Relaxed crystal structures

LaCu3Sc2O6 (P-62m), relaxed in r2SCAN:
{"group": "P-62m", "cell": {"a": 5.836, "c": 11.384}, "sites": [["La", "2e", 0, 0, 0.2108], ["Sc", "4h", "1/3", "2/3", 0.2644], ["Cu", "3f", 0.4101, 0, 0], ["Cu", "3g", 0.67, 0, 0.5], ["O", "6i", 0.3957, 0, 0.1592], ["O", "6i", 0.6611, 0, 0.3409]]}

LaBeB3O7 (Pc), relaxed in r2SCAN:
{"group": "Pn", "cell": {"a": 10.667, "b": 4.436, "c": 4.302, "beta": 90}, "sites": [["La", "2a", 0, 0.2841, 0], ["B", "2a", 0.3779, 0.1726, 0.0213], ["B", "2a", 0.6201, 0.1912, 0.0402], ["Be", "2a", 0.249, 0.6743, 0.0183], ["B", "2a", 0.7497, 0.6874, 0.0156], ["O", "2a", -0.0013, 0.6997, 0.4202], ["O", "2a", 0.3748, 0.8549, -0.0361], ["O", "2a", 0.6386, 0.8704, -0.0471], ["O", "2a", 0.3644, 0.2224, 0.363], ["O", "2a", 0.6219, 0.2194, 0.3711], ["O", "2a", 0.2225, 0.6228, 0.3952], ["O", "2a", 0.7735, 0.663, 0.3596]]}
